Relaxed structures: I-43d Cu15Si4(110) on P42/mnm MoO2(100)

2 cells of Cu15Si4(110) on 10 of MoO2(100), with [001] along [010]; the film is strained by +2.4% and −0.3% in the plane and −0.8% along its normal. The learned potential PET-MAD placed the film on the substrate, for up to three pairs of terminations. DFT then relaxed up to 6 Å on each side of the interface, with the rest of the substrate held and the rest of the film rigid, and the same atoms of each slab alone.

The interface (120 Cu, 50 Mo, 100 O and 32 Si atoms), relaxed in r2SCAN+rVV10:
302
Lattice="0 9.8239 0 -13.5285 0 0 0 0 40.32" pbc="T T F"
O -12.181 0.172 6.861
O -9.476 0.172 6.861
O -6.77 0.172 6.861
O -4.064 0.172 6.861
O -1.359 0.172 6.861
O -12.181 5.083 6.861
O -9.476 5.083 6.861
O -6.77 5.083 6.861
O -4.064 5.083 6.861
O -1.359 5.083 6.861
Mo -10.827 0.019 8.201
Mo -8.121 0.019 8.201
Mo -5.415 0.019 8.201
Mo -2.71 0.019 8.201
Mo -0.004 0.019 8.201
Mo -10.827 4.931 8.201
Mo -8.121 4.931 8.201
Mo -5.415 4.931 8.201
Mo -2.71 4.931 8.201
Mo -0.004 4.931 8.201
O -12.177 3.776 9.073
O -9.471 3.776 9.073
O -6.766 3.776 9.073
O -4.06 3.776 9.073
O -1.354 3.776 9.073
O -12.177 8.688 9.073
O -9.471 8.688 9.073
O -6.766 8.688 9.073
O -4.06 8.688 9.073
O -1.354 8.688 9.073
O -10.822 1.397 9.444
O -8.117 1.397 9.444
O -5.411 1.397 9.444
O -2.705 1.397 9.444
O 0.001 1.397 9.444
O -10.822 6.309 9.444
O -8.117 6.309 9.444
O -5.411 6.309 9.444
O -2.705 6.309 9.444
O 0.001 6.309 9.444
Mo -12.177 2.443 10.617
Mo -9.471 2.443 10.617
Mo -6.765 2.443 10.617
Mo -4.059 2.443 10.617
Mo -1.354 2.443 10.617
Mo -12.177 7.355 10.617
Mo -9.471 7.355 10.617
Mo -6.765 7.355 10.617
Mo -4.059 7.355 10.617
Mo -1.354 7.355 10.617
O -10.824 3.531 11.62
O -8.118 3.531 11.62
O -5.412 3.531 11.62
O -2.707 3.531 11.62
O -0.001 3.531 11.62
O -10.824 8.443 11.62
O -8.118 8.443 11.62
O -5.412 8.443 11.62
O -2.707 8.443 11.62
O -0.001 8.443 11.62
O -12.175 1.068 11.942
O -9.47 1.068 11.942
O -6.764 1.068 11.942
O -4.058 1.068 11.942
O -1.353 1.068 11.942
O -12.175 5.98 11.942
O -9.47 5.98 11.942
O -6.764 5.98 11.942
O -4.058 5.98 11.942
O -1.353 5.98 11.942
Mo -10.823 0 13.033
Mo -8.117 0 13.033
Mo -5.411 0 13.033
Mo -2.706 0 13.033
Mo 0 0 13.033
Mo -10.823 4.912 13.033
Mo -8.117 4.912 13.033
Mo -5.411 4.912 13.033
Mo -2.706 4.912 13.033
Mo 0 4.912 13.033
O -12.163 3.813 14.078
O -9.482 3.814 14.079
O -6.749 3.814 14.092
O -4.058 3.823 14.088
O -1.362 3.806 14.093
O -12.192 8.73 14.091
O -9.458 8.726 14.088
O -6.776 8.724 14.079
O -4.056 8.713 14.085
O -1.348 8.737 14.082
O -10.824 1.32 14.436
O -8.121 6.231 14.443
O -0.002 6.247 14.447
O -5.396 1.338 14.457
O -2.725 1.339 14.462
O -8.117 1.388 14.507
O -0.003 1.381 14.499
O -10.823 6.306 14.517
O -5.424 6.281 14.484
O -2.681 6.267 14.469
Mo -12.08 2.471 15.446
Mo -9.575 2.484 15.444
Mo -6.852 7.378 15.445
Mo -4.021 7.385 15.443
Mo -6.677 2.488 15.458
Mo -4.063 2.478 15.462
Mo -1.434 2.478 15.461
Mo -12.278 7.407 15.466
Mo -9.365 7.396 15.459
Mo -1.299 7.399 15.451
O -0.001 3.553 16.54
O -5.415 8.478 16.538
O -8.132 3.545 16.555
O -5.399 3.621 16.613
O -2.747 3.614 16.602
O -10.836 3.65 16.565
O -10.816 8.459 16.567
O -2.669 8.506 16.577
O -8.098 8.554 16.576
O -0.004 8.556 16.612
O -12.12 1.24 17.091
O -3.999 1.239 17.124
O -9.483 1.256 17.09
O -6.691 1.266 17.105
O -1.316 1.253 17.123
O -6.825 6.144 17.104
O -12.246 6.176 17.109
O -9.464 6.174 17.13
O -4.111 6.174 17.082
O -1.398 6.156 17.084
Mo -8.081 0.05 17.82
Mo -10.855 4.949 17.834
Mo -8.159 4.876 17.838
Mo -0.058 4.899 17.788
Mo -10.795 9.818 17.838
Mo -5.346 9.801 17.792
Mo -13.485 0.039 17.905
Mo -5.468 4.943 17.879
Mo -2.765 4.95 17.854
Mo -2.642 9.807 17.861
O -9.537 4.548 19.226
O -12.255 4.621 19.175
O -1.402 4.636 19.22
O -4.003 9.439 19.211
O -6.686 9.517 19.165
O -9.398 9.584 19.231
O -6.866 4.593 19.271
O -4.128 4.779 19.294
O -1.3 9.484 19.298
O -12.076 9.683 19.302
Cu -12.578 4.24 20.986
Cu -6.288 9.332 21.002
Cu -7.2 4.099 21.131
Cu -9.818 4.208 21.129
Cu -1.693 4.739 21.092
Cu -3.719 8.984 21.086
Cu -8.943 9.733 21.071
Cu -11.72 0.187 21.194
Cu -4.46 5.101 21.202
Cu -1.113 8.956 21.229
Cu -4.72 1.227 21.92
Cu -0.756 2.61 21.896
Cu -11.405 6.125 21.924
Cu -7.194 1.651 21.99
Cu -0.364 6.536 22.011
Cu -7.63 7.617 21.979
Si -5.191 7.373 22.11
Cu -9.613 1.99 22.209
Si -11.909 2.388 22.168
Cu -2.807 6.905 22.167
Cu -3.166 3.168 22.436
Cu -10.024 8.103 22.532
Si -2.357 0.84 22.575
Si -5.59 3.33 22.625
Si -12.46 8.226 22.593
Si -9.079 5.823 22.673
Cu -6.634 5.641 23.044
Cu -13.458 0.662 23.076
Cu -13.027 4.421 23.313
Si -8.521 9.815 23.319
Cu -8.055 3.65 23.444
Cu -10.592 4.046 23.439
Si -1.808 4.925 23.356
Cu -6.195 9.365 23.358
Cu -11.055 0.37 23.526
Cu -3.781 8.929 23.509
Cu -4.275 5.281 23.568
Cu -1.274 8.521 23.606
Cu -4.275 1.808 24.183
Cu -1.377 2.453 24.245
Cu -11.073 6.691 24.206
Cu -8.124 7.371 24.315
Cu -6.839 1.663 24.456
Cu -0.074 6.532 24.485
Cu -12.163 2.451 24.558
Cu -5.392 7.359 24.551
Cu -9.364 1.788 24.703
Cu -2.619 6.704 24.715
Cu -5.692 3.758 24.98
Cu -12.454 8.66 24.975
Cu -9.293 5.253 25.148
Cu -2.526 0.381 25.16
Cu -3.121 3.926 25.238
Cu -9.894 8.855 25.22
Si -11.871 4.856 25.498
Si -5.094 9.79 25.508
Cu -0.719 4.436 25.582
Cu -7.486 9.385 25.586
Cu -0.191 0.802 25.773
Cu -6.956 5.711 25.781
Si -7.903 3.313 26.028
Si -11.281 0.817 26.069
Si -4.518 5.731 26.074
Si -1.14 8.217 26.062
Cu -10.349 3.243 26.409
Cu -3.584 8.155 26.409
Cu -4.081 2.008 26.582
Cu -10.845 6.92 26.582
Si -1.717 2.426 26.671
Si -8.481 7.338 26.671
Cu -6.48 1.51 26.906
Cu -12.72 2.859 26.919
Cu -13.244 6.421 26.906
Cu -5.955 7.771 26.919
Cu -9 1.26 27.099
Cu -2.235 6.172 27.099
Cu -5.943 4.218 27.439
Cu -12.707 9.13 27.439
Cu -2.059 0.023 27.602
Cu -8.823 4.935 27.602
Cu -3.415 4.091 27.758
Cu -10.179 9.003 27.758
Cu -4.77 0.024 27.915
Cu -11.535 4.936 27.915
Cu -0.885 4.215 28.077
Cu -7.649 9.127 28.077
Cu -11.358 1.257 28.419
Cu -4.594 6.169 28.419
Cu -0.355 1.501 28.549
Cu -7.12 6.413 28.549
Cu -7.638 2.881 28.587
Cu -0.874 7.793 28.587
Si -5.105 2.45 28.797
Si -11.87 7.361 28.797
Cu -2.777 1.994 28.853
Cu -9.541 6.906 28.853
Cu -10.021 3.226 29.079
Cu -3.257 8.138 29.079
Si -9.071 0.818 29.43
Si -2.306 5.73 29.43
Si -12.448 3.3 29.46
Si -5.684 8.212 29.46
Cu -6.612 0.808 29.678
Cu -13.376 5.72 29.678
Cu -6.064 4.487 29.933
Cu -12.829 9.399 29.933
Si -8.471 4.838 29.997
Si -1.707 9.75 29.997
Cu -4.275 0.3 30.323
Cu -3.678 3.974 30.308
Cu -11.039 5.213 30.323
Cu -10.443 8.886 30.308
Cu -1.154 3.792 30.494
Cu -7.918 8.704 30.494
Cu -10.979 1.688 30.799
Cu -4.215 6.6 30.799
Cu -8.218 2.452 30.914
Cu -1.454 7.363 30.914
Cu -0.006 1.669 30.965
Cu -6.771 6.582 30.965
Cu -5.426 2.424 31.143
Cu -12.191 7.335 31.143
Cu -2.524 1.775 31.23
Cu -9.288 6.687 31.23
Cu -12.303 3.629 32.007
Cu -5.539 8.541 32.007
Cu -9.79 4.042 32.131
Cu -3.026 8.954 32.131
Cu -9.274 0.322 32.166
Cu -7.378 4.44 32.211
Cu -2.51 5.234 32.166
Cu -0.613 9.352 32.211
Si -5.025 4.833 32.32
Si -11.789 9.745 32.32
Cu -6.904 0.691 32.442
Cu -0.14 5.603 32.442
Si -4.502 0.872 32.791
Si -1.152 3.281 32.822
Si -11.267 5.784 32.791
Si -7.916 8.193 32.822
Cu -3.589 3.111 32.979
Cu -10.354 8.023 32.979
Cu -10.717 2.007 33.204
Cu -3.952 6.919 33.204
Si -8.38 2.448 33.305
Si -1.615 7.36 33.305
Cu -13.166 1.565 33.354
Cu -6.023 2.777 33.44
Cu -6.402 6.477 33.354
Cu -12.787 7.689 33.44
Cu -2.129 1.139 33.483
Cu -8.893 6.051 33.483

The strained slab of I-43d Cu15Si4(110) alone (120 Cu and 32 Si atoms), relaxed in r2SCAN+rVV10:
152
Lattice="0 9.8239 0 -13.5285 0 0 0 0 25.6" pbc="T T F"
Cu -12.888 4.447 6.52
Cu -6.125 9.359 6.52
Cu -1.949 4.839 6.689
Cu -8.712 9.751 6.69
Cu -10.419 4.143 6.892
Cu -3.656 9.055 6.893
Cu -11.276 0.25 6.965
Cu -4.515 5.161 6.966
Cu -7.958 3.879 7.123
Cu -1.197 8.788 7.125
Cu -4.686 1.376 7.288
Cu -11.45 6.287 7.29
Cu -0.842 2.781 7.51
Cu -7.605 7.692 7.511
Cu -7.143 1.579 7.56
Si -11.962 2.478 7.624
Cu -0.379 6.491 7.559
Si -5.198 7.389 7.625
Cu -9.587 1.984 7.794
Cu -2.824 6.895 7.793
Si -2.379 0.87 8.114
Cu -3.253 3.238 8.069
Si -5.717 3.378 8.141
Si -9.143 5.782 8.113
Cu -10.017 8.15 8.068
Si -12.481 8.29 8.142
Cu -13.429 0.72 8.439
Cu -6.665 5.631 8.446
Cu -12.886 4.501 8.917
Cu -6.119 9.415 8.916
Si -1.748 4.864 9.001
Si -8.512 9.775 9.001
Cu -11.085 0.397 9.296
Cu -10.501 3.885 9.307
Cu -4.318 5.312 9.296
Cu -3.735 8.796 9.308
Cu -7.983 3.77 9.463
Cu -1.216 8.687 9.466
Cu -4.349 1.714 9.669
Cu -11.111 6.625 9.67
Cu -1.393 2.408 9.825
Cu -8.161 7.319 9.825
Cu -6.861 1.617 10.05
Cu -0.095 6.53 10.048
Cu -12.293 2.43 10.097
Cu -5.53 7.344 10.097
Cu -9.341 1.763 10.315
Cu -2.574 6.677 10.316
Cu -5.643 3.67 10.597
Cu -12.406 8.58 10.6
Cu -2.595 0.451 10.819
Cu -3.114 3.883 10.838
Cu -9.359 5.361 10.82
Cu -9.878 8.797 10.838
Si -11.872 4.863 11.126
Si -5.107 9.775 11.126
Cu -0.711 4.407 11.189
Cu -7.474 9.317 11.189
Cu -0.204 0.743 11.33
Cu -6.969 5.656 11.331
Si -11.297 0.822 11.672
Si -7.897 3.266 11.736
Si -4.532 5.734 11.671
Si -1.133 8.178 11.736
Cu -10.353 3.213 12.002
Cu -3.589 8.125 12.002
Cu -4.085 1.979 12.175
Cu -10.85 6.891 12.175
Si -1.721 2.397 12.264
Si -8.486 7.309 12.264
Cu -6.484 1.48 12.499
Cu -12.724 2.829 12.512
Cu -13.248 6.392 12.499
Cu -5.96 7.741 12.512
Cu -9.004 1.231 12.692
Cu -2.24 6.143 12.692
Cu -5.947 4.189 13.032
Cu -12.712 9.101 13.032
Cu -8.828 4.905 13.195
Cu -2.064 9.817 13.195
Cu -3.42 4.062 13.351
Cu -10.184 8.974 13.351
Cu -11.539 4.907 13.508
Cu -4.775 9.819 13.508
Cu -0.889 4.185 13.669
Cu -7.654 9.097 13.669
Cu -11.363 1.228 14.012
Cu -4.599 6.139 14.012
Cu -0.36 1.472 14.142
Cu -7.124 6.384 14.142
Cu -7.643 2.852 14.18
Cu -0.879 7.764 14.18
Cu -2.781 1.965 14.446
Si -5.11 2.42 14.39
Cu -9.545 6.877 14.446
Si -11.874 7.332 14.39
Cu -10.026 3.196 14.672
Cu -3.261 8.108 14.672
Si -9.075 0.789 15.023
Si -2.311 5.701 15.023
Si -12.453 3.271 15.053
Si -5.689 8.182 15.053
Cu -6.616 0.779 15.271
Cu -13.381 5.691 15.271
Cu -6.069 4.458 15.526
Cu -12.833 9.37 15.526
Si -8.475 4.809 15.59
Si -1.711 9.721 15.59
Cu -4.279 0.271 15.916
Cu -3.683 3.944 15.9
Cu -11.044 5.183 15.916
Cu -10.447 8.856 15.9
Cu -1.159 3.763 16.087
Cu -7.923 8.675 16.087
Cu -10.984 1.659 16.392
Cu -4.22 6.571 16.392
Cu -8.223 2.422 16.507
Cu -1.458 7.334 16.507
Cu -0.011 1.64 16.558
Cu -6.775 6.552 16.558
Cu -5.431 2.394 16.735
Cu -12.195 7.306 16.735
Cu -2.529 1.746 16.823
Cu -9.293 6.658 16.823
Cu -12.308 3.6 17.599
Cu -5.544 8.512 17.599
Cu -9.795 4.013 17.724
Cu -3.031 8.925 17.724
Cu -9.279 0.293 17.759
Cu -7.382 4.41 17.804
Cu -2.514 5.205 17.759
Cu -0.618 9.322 17.804
Si -5.029 4.804 17.913
Si -11.794 9.716 17.913
Cu -6.909 0.661 18.035
Cu -0.144 5.573 18.035
Si -4.507 0.843 18.383
Si -1.156 3.251 18.415
Si -11.271 5.755 18.383
Si -7.921 8.163 18.415
Cu -3.594 3.082 18.572
Cu -10.358 7.994 18.572
Cu -10.721 1.977 18.797
Cu -3.957 6.889 18.797
Cu -13.17 1.536 18.947
Si -8.384 2.418 18.898
Cu -6.406 6.448 18.947
Si -1.62 7.33 18.898
Cu -6.028 2.748 19.033
Cu -12.792 7.66 19.033
Cu -2.133 1.109 19.076
Cu -8.897 6.021 19.076

The interface (120 Cu, 50 Mo, 100 O and 32 Si atoms), relaxed in r2SCAN+rVV10:
302
Lattice="0 9.8239 0 -13.5285 0 0 0 0 40.32" pbc="T T F"
O -12.181 0.172 6.809
O -9.476 0.172 6.809
O -6.77 0.172 6.809
O -4.064 0.172 6.809
O -1.359 0.172 6.809
O -12.181 5.083 6.809
O -9.476 5.083 6.809
O -6.77 5.083 6.809
O -4.064 5.083 6.809
O -1.359 5.083 6.809
Mo -10.827 0.019 8.149
Mo -8.121 0.019 8.149
Mo -5.415 0.019 8.149
Mo -2.71 0.019 8.149
Mo -0.004 0.019 8.149
Mo -10.827 4.931 8.149
Mo -8.121 4.931 8.149
Mo -5.415 4.931 8.149
Mo -2.71 4.931 8.149
Mo -0.004 4.931 8.149
O -12.177 3.776 9.021
O -9.471 3.776 9.021
O -6.766 3.776 9.021
O -4.06 3.776 9.021
O -1.354 3.776 9.021
O -12.177 8.688 9.021
O -9.471 8.688 9.021
O -6.766 8.688 9.021
O -4.06 8.688 9.021
O -1.354 8.688 9.021
O -10.822 1.397 9.392
O -8.117 1.397 9.392
O -5.411 1.397 9.392
O -2.705 1.397 9.392
O 0.001 1.397 9.392
O -10.822 6.309 9.392
O -8.117 6.309 9.392
O -5.411 6.309 9.392
O -2.705 6.309 9.392
O 0.001 6.309 9.392
Mo -12.177 2.443 10.565
Mo -9.471 2.443 10.565
Mo -6.765 2.443 10.565
Mo -4.059 2.443 10.565
Mo -1.354 2.443 10.565
Mo -12.177 7.355 10.565
Mo -9.471 7.355 10.565
Mo -6.765 7.355 10.565
Mo -4.059 7.355 10.565
Mo -1.354 7.355 10.565
O -10.824 3.531 11.569
O -8.118 3.531 11.569
O -5.412 3.531 11.569
O -2.707 3.531 11.569
O -0.001 3.531 11.569
O -10.824 8.443 11.569
O -8.118 8.443 11.569
O -5.412 8.443 11.569
O -2.707 8.443 11.569
O -0.001 8.443 11.569
O -12.175 1.068 11.89
O -9.47 1.068 11.89
O -6.764 1.068 11.89
O -4.058 1.068 11.89
O -1.353 1.068 11.89
O -12.175 5.98 11.89
O -9.47 5.98 11.89
O -6.764 5.98 11.89
O -4.058 5.98 11.89
O -1.353 5.98 11.89
Mo -10.823 0 12.981
Mo -8.117 0 12.981
Mo -5.411 0 12.981
Mo -2.706 0 12.981
Mo 0 0 12.981
Mo -10.823 4.912 12.981
Mo -8.117 4.912 12.981
Mo -5.411 4.912 12.981
Mo -2.706 4.912 12.981
Mo 0 4.912 12.981
O -12.194 3.823 14.049
O -9.46 3.825 14.029
O -6.779 3.824 14.017
O -4.051 3.808 14.038
O -1.347 3.826 14.039
O -12.161 8.738 14.037
O -9.479 8.733 14.032
O -4.057 8.748 14.047
O -1.361 8.733 14.045
O -6.748 8.734 14.059
O -8.132 1.332 14.357
O -0.001 1.339 14.391
O -10.83 1.398 14.44
O -5.408 1.385 14.423
O -2.675 1.351 14.398
O -10.826 6.244 14.382
O -5.402 6.255 14.409
O -2.728 6.266 14.398
O 0.001 6.316 14.429
O -8.111 6.303 14.45
Mo -12.27 2.483 15.421
Mo -9.377 2.474 15.388
Mo -6.866 2.466 15.364
Mo -3.982 2.464 15.395
Mo -1.316 2.456 15.416
Mo -12.086 7.396 15.399
Mo -9.572 7.396 15.402
Mo -6.684 7.395 15.421
Mo -4.062 7.397 15.419
Mo -1.433 7.394 15.418
O -10.816 3.518 16.527
O -5.428 3.524 16.458
O -8.106 3.612 16.513
O -2.654 3.573 16.537
O -8.143 8.429 16.53
O -0.016 8.445 16.514
O -10.827 8.537 16.529
O -13.523 3.58 16.6
O -5.396 8.505 16.584
O -2.742 8.489 16.606
O -6.831 1.18 16.922
O -12.261 1.181 17.036
O -9.498 1.222 16.971
O -4.071 1.232 17.04
O -1.393 1.156 17
O -12.092 6.133 17.035
O -9.464 6.132 17.005
O -4.014 6.089 17.034
O -1.3 6.103 16.959
O -6.697 6.162 17.077
Mo -5.37 4.829 17.736
Mo -10.88 0.015 17.82
Mo -8.187 0.005 17.752
Mo -5.467 0.049 17.807
Mo -10.747 4.886 17.79
Mo -8.065 4.925 17.771
Mo -2.655 4.889 17.797
Mo -13.458 4.957 17.821
Mo -0.054 9.754 17.82
Mo -2.74 0.013 17.882
O -4.04 4.284 19.064
O -6.71 4.482 19.119
O -9.374 4.617 19.178
O -1.271 4.832 19.206
O -12.226 9.164 19.16
O -6.866 9.711 19.164
O -9.522 9.818 19.213
O -11.986 4.783 19.345
O -1.409 9.584 19.302
O -4.221 9.726 19.395
Cu -10.815 8.259 20.802
Cu -4.08 3.575 20.852
Cu -6.693 3.935 20.993
Cu -0.617 5.184 21.042
Cu -13.224 8.778 20.96
Cu -7.018 0.262 21.056
Cu -9.221 4.301 21.116
Si -11.692 4.816 21.079
Si -4.571 9.733 21.109
Cu -2.084 9.314 21.235
Cu -9.555 0.604 21.291
Si -8.596 8.064 21.743
Si -12.004 0.823 21.793
Cu -2.883 5.575 21.789
Si -5.263 5.686 21.8
Si -1.906 3.232 21.855
Cu -13.024 3.11 22.002
Cu -6.183 7.953 21.973
Cu -5.672 1.96 22.195
Si -8.083 2.296 22.178
Cu -10.149 6.327 22.235
Cu -12.54 6.743 22.216
Si -1.305 7.263 22.247
Cu -10.658 2.714 22.269
Cu -3.821 7.751 22.294
Cu -3.309 1.437 22.358
Cu -7.614 6.016 22.487
Cu -0.783 1.187 22.631
Cu -10.613 9.065 23.08
Cu -4.027 4.003 23.179
Cu -7.819 9.697 23.259
Cu -6.504 4.022 23.425
Cu -0.91 4.837 23.357
Cu -13.162 8.929 23.379
Cu -5.043 9.758 23.535
Cu -9.035 4.123 23.593
Cu -11.683 4.829 23.575
Cu -2.199 9.067 23.672
Cu -11.97 1.176 24.088
Cu -9.486 1.463 24.146
Cu -5.184 6.085 24.086
Cu -2.192 2.711 24.224
Cu -2.694 6.409 24.217
Cu -8.964 7.547 24.15
Si -11.447 7.225 24.43
Cu -7.094 1.884 24.497
Si -4.736 2.251 24.501
Cu -0.298 6.877 24.549
Cu -13.33 3.14 24.728
Cu -6.594 8.044 24.701
Si -0.742 0.744 25.043
Si -10.88 3.178 25.044
Si -7.519 5.654 25.009
Si -4.144 8.127 25.03
Cu -3.178 0.671 25.436
Cu -9.94 5.582 25.436
Cu -3.67 4.374 25.584
Cu -10.413 9.266 25.554
Si -1.327 4.798 25.679
Si -8.088 9.711 25.65
Cu -5.576 0.308 25.893
Cu -6.08 3.869 25.885
Cu -12.339 5.235 25.887
Cu -12.825 8.805 25.887
Cu -8.585 3.606 26.018
Cu -1.831 8.522 26.052
Cu -12.317 1.676 26.402
Cu -5.552 6.588 26.402
Cu -1.669 2.393 26.565
Cu -8.433 7.304 26.565
Cu -9.789 1.549 26.721
Cu -3.024 6.461 26.721
Cu -4.38 2.394 26.877
Cu -11.144 7.306 26.877
Cu -7.258 1.672 27.039
Cu -0.494 6.584 27.039
Cu -10.968 3.627 27.381
Cu -4.204 8.539 27.381
Cu -0.484 0.318 27.561
Cu -13.494 3.876 27.574
Cu -7.249 5.23 27.561
Cu -6.729 8.788 27.574
Si -4.727 4.798 27.808
Si -11.492 9.71 27.808
Cu -2.366 4.377 27.896
Cu -9.13 9.289 27.896
Cu -2.856 0.695 28.069
Cu -9.62 5.607 28.069
Si -5.304 0.749 28.388
Si -8.687 3.205 28.418
Si -12.069 5.661 28.388
Si -1.923 8.117 28.418
Cu -6.234 3.144 28.728
Cu -12.998 8.056 28.728
Cu -12.493 1.898 28.883
Si -1.337 2.349 28.947
Cu -5.728 6.81 28.883
Si -8.101 7.261 28.947
Cu -10.099 1.37 29.23
Cu -3.857 2.823 29.248
Cu -3.335 6.282 29.23
Cu -10.621 7.735 29.248
Cu -7.562 1.177 29.486
Cu -0.798 6.089 29.486
Cu -10.636 4.158 29.758
Cu -3.872 9.069 29.758
Cu -13.126 4.016 30.016
Cu -7.687 4.809 29.958
Cu -6.361 8.928 30.016
Cu -0.923 9.721 29.958
Cu -5.043 4.804 30.25
Cu -11.807 9.716 30.25
Cu -2.116 4.109 30.395
Cu -8.88 9.021 30.395
Cu -5.225 1.24 30.643
Cu -11.989 6.152 30.643
Cu -2.7 1.367 30.78
Cu -8.914 2.793 30.798
Cu -9.464 6.279 30.78
Cu -2.149 7.705 30.798
Cu -0.305 1.964 31.125
Si -11.46 2.361 31.081
Cu -7.069 6.876 31.125
Si -4.695 7.273 31.081
Cu -6.571 3.099 31.612
Cu -13.335 8.011 31.612
Si -7.519 0.844 31.918
Si -4.077 3.25 31.932
Si -0.754 5.756 31.918
Si -10.841 8.162 31.932
Cu -9.98 0.709 32.013
Cu -3.216 5.621 32.013
Cu -10.424 4.373 32.291
Cu -3.659 9.285 32.291
Si -8.043 4.865 32.413
Si -1.278 9.777 32.413
Cu -12.862 3.955 32.508
Cu -6.098 8.867 32.508
Cu -12.383 0.232 32.578
Cu -5.619 5.144 32.578
Cu -1.783 3.743 32.779
Cu -8.547 8.655 32.779
Cu -5.292 1.357 32.98
Cu -12.056 6.269 32.98
Cu -8.727 2.632 33.125
Cu -1.963 7.544 33.125
Cu -2.829 1.605 33.203
Cu -9.594 6.517 33.203
Cu -11.293 2.301 33.399
Cu -4.529 7.213 33.399
Cu -0.355 1.897 33.541
Cu -7.12 6.809 33.541

The strained slab of I-43d Cu15Si4(110) alone (120 Cu and 32 Si atoms), relaxed in r2SCAN+rVV10:
152
Lattice="0 9.8239 0 -13.5285 0 0 0 0 25.6" pbc="T T F"
Cu -7.174 0.235 6.544
Cu -4.307 3.518 6.543
Cu -11.067 8.44 6.52
Cu -0.395 5.16 6.558
Cu -6.793 3.95 6.67
Si -11.574 4.846 6.71
Cu -0.026 8.864 6.656
Si -4.818 9.751 6.706
Cu -9.241 4.396 6.822
Cu -2.478 9.309 6.809
Cu -9.612 0.588 7.041
Cu -2.835 5.498 7.003
Si -12.048 0.757 7.184
Si -1.92 3.255 7.208
Si -5.277 5.663 7.174
Si -8.683 8.173 7.214
Cu -13.052 3.077 7.562
Cu -6.285 7.99 7.583
Si -8.171 2.306 7.668
Si -1.405 7.22 7.679
Cu -5.828 1.897 7.795
Cu -12.58 6.824 7.795
Cu -3.914 7.609 7.82
Cu -3.404 1.524 7.879
Cu -10.687 2.713 7.862
Cu -10.162 6.441 7.891
Cu -0.886 1.107 8.017
Cu -7.647 6.012 8.014
Cu -3.871 4.193 8.782
Cu -10.665 9.063 8.775
Cu -1.014 4.821 8.852
Cu -7.726 9.743 8.856
Cu -6.37 4.06 9.049
Cu -13.179 8.964 9.041
Cu -11.727 4.836 9.094
Cu -4.952 9.748 9.096
Cu -8.941 4.047 9.228
Cu -2.213 8.987 9.218
Cu -12.018 1.244 9.533
Cu -5.272 6.199 9.507
Cu -9.503 1.439 9.697
Cu -2.156 2.699 9.693
Cu -2.743 6.376 9.709
Cu -8.893 7.617 9.679
Si -4.717 2.321 10.004
Si -11.488 7.223 10.014
Cu -7.132 1.983 10.076
Cu -0.36 6.874 10.074
Cu -13.34 3.187 10.303
Cu -6.569 8.12 10.337
Si -0.741 0.769 10.543
Si -7.496 5.682 10.546
Si -10.88 3.198 10.582
Si -4.117 8.115 10.592
Cu -3.167 0.703 10.937
Cu -9.927 5.618 10.916
Cu -3.647 4.378 11.163
Si -1.318 4.829 11.207
Cu -10.413 9.287 11.156
Si -8.089 9.751 11.205
Cu -5.55 0.367 11.421
Cu -12.31 5.254 11.426
Cu -6.069 3.884 11.47
Cu -12.828 8.81 11.458
Cu -8.594 3.652 11.617
Cu -1.819 8.553 11.606
Cu -12.303 1.691 11.936
Cu -5.539 6.603 11.936
Cu -1.655 2.408 12.099
Cu -8.419 7.32 12.099
Cu -9.775 1.564 12.255
Cu -3.011 6.476 12.255
Cu -4.366 2.409 12.411
Cu -11.13 7.321 12.411
Cu -7.245 1.688 12.573
Cu -0.48 6.6 12.573
Cu -10.954 3.642 12.915
Cu -4.19 8.554 12.915
Cu -0.471 0.334 13.095
Cu -13.48 3.891 13.108
Cu -7.235 5.246 13.095
Cu -6.716 8.803 13.108
Si -4.714 4.813 13.342
Si -11.478 9.725 13.342
Cu -2.352 4.393 13.43
Cu -9.116 9.305 13.43
Cu -2.842 0.71 13.603
Cu -9.607 5.622 13.603
Si -5.291 0.764 13.922
Si -12.055 5.676 13.922
Si -8.673 3.22 13.952
Si -1.909 8.132 13.952
Cu -6.22 3.159 14.262
Cu -12.984 8.071 14.262
Cu -12.479 1.913 14.417
Cu -5.715 6.825 14.417
Si -1.323 2.364 14.48
Si -8.088 7.276 14.48
Cu -10.085 1.386 14.764
Cu -3.843 2.838 14.782
Cu -3.321 6.298 14.764
Cu -10.608 7.75 14.782
Cu -7.548 1.192 15.019
Cu -0.784 6.104 15.019
Cu -10.622 4.173 15.292
Cu -3.858 9.085 15.292
Cu -7.673 4.825 15.492
Cu -0.909 9.737 15.492
Cu -13.112 4.031 15.55
Cu -6.348 8.943 15.55
Cu -5.029 4.819 15.784
Cu -11.793 9.731 15.784
Cu -2.103 4.124 15.929
Cu -8.867 9.036 15.929
Cu -5.211 1.255 16.177
Cu -11.975 6.167 16.177
Cu -2.686 1.382 16.314
Cu -8.9 2.809 16.332
Cu -9.451 6.294 16.314
Cu -2.136 7.721 16.332
Si -11.446 2.376 16.615
Si -4.682 7.288 16.615
Cu -0.291 1.98 16.659
Cu -7.055 6.892 16.659
Cu -6.557 3.115 17.146
Cu -13.321 8.027 17.146
Cu -9.966 0.724 17.547
Si -7.505 0.86 17.452
Si -4.063 3.266 17.466
Cu -3.202 5.636 17.547
Si -0.741 5.772 17.452
Si -10.827 8.178 17.466
Cu -10.41 4.388 17.825
Cu -3.646 9.3 17.825
Si -8.029 4.881 17.947
Si -1.265 9.793 17.947
Cu -12.848 3.971 18.042
Cu -6.084 8.883 18.042
Cu -12.369 0.247 18.112
Cu -5.605 5.159 18.112
Cu -1.769 3.758 18.313
Cu -8.533 8.67 18.313
Cu -5.278 1.372 18.514
Cu -12.042 6.284 18.514
Cu -2.816 1.62 18.737
Cu -8.713 2.648 18.659
Cu -9.58 6.532 18.737
Cu -1.949 7.56 18.659
Cu -11.28 2.316 18.933
Cu -4.516 7.228 18.933
Cu -0.342 1.913 19.074
Cu -7.106 6.825 19.074
